Relaxed structures: Fm-3m LaS(100) on Pnma Sb2S3(100)

8 cells of LaS(100) on 3 of Sb2S3(100), with [010] along [001]; the film is strained by −1.8% and −4.4% in the plane and +1.0% along its normal. The learned potential PET-MAD placed the film on the substrate, for up to three pairs of terminations. DFT then relaxed up to 6 Å on each side of the interface, with the rest of the substrate held and the rest of the film rigid, and the same atoms of each slab alone.

The strained slab of Fm-3m LaS(100) alone (32 La and 32 S atoms), relaxed in r2SCAN+rVV10:
64
Lattice="0 11.2201 0 -11.5166 0 0 0 0 22.4" pbc="T T F"
S -6.261 1.108 6.637
S -0.502 1.108 6.638
S -9.14 3.913 6.638
S -3.381 3.913 6.638
S -6.261 6.718 6.638
S -0.502 6.718 6.638
S -9.14 9.523 6.638
S -3.382 9.523 6.638
La -9.14 1.108 6.914
La -3.382 1.108 6.914
La -6.261 3.913 6.914
La -0.502 3.913 6.914
La -9.14 6.718 6.914
La -3.382 6.718 6.914
La -6.261 9.523 6.914
La -0.503 9.523 6.915
La -6.26 1.107 9.694
La -0.502 1.106 9.695
La -9.139 3.912 9.695
La -3.381 3.912 9.695
La -6.26 6.716 9.695
La -0.502 6.717 9.694
La -9.139 9.522 9.695
La -3.381 9.521 9.694
S -9.138 1.107 9.754
S -3.38 1.107 9.755
S -6.259 3.911 9.755
S -0.501 3.912 9.754
S -9.139 6.717 9.755
S -3.38 6.716 9.754
S -6.26 9.521 9.754
S -0.501 9.522 9.755
La -9.136 1.104 12.67
S -6.259 1.105 12.664
La -3.378 1.104 12.67
S -0.501 1.105 12.664
S -9.139 3.91 12.664
La -6.257 3.909 12.67
S -3.38 3.91 12.664
La -0.499 3.909 12.67
La -9.136 6.714 12.67
S -6.259 6.715 12.664
La -3.378 6.714 12.67
S -0.501 6.715 12.664
S -9.139 9.52 12.664
La -6.257 9.519 12.67
S -3.38 9.52 12.664
La -0.499 9.519 12.67
La -6.26 1.106 15.5
La -0.502 1.106 15.5
La -9.139 3.911 15.5
La -3.381 3.911 15.5
La -6.26 6.716 15.5
La -0.502 6.716 15.5
La -9.139 9.521 15.5
La -3.381 9.521 15.5
S -9.139 1.106 15.771
S -3.381 1.106 15.771
S -6.26 3.911 15.771
S -0.501 3.911 15.771
S -9.139 6.716 15.771
S -3.381 6.716 15.771
S -6.26 9.521 15.771
S -0.501 9.521 15.771
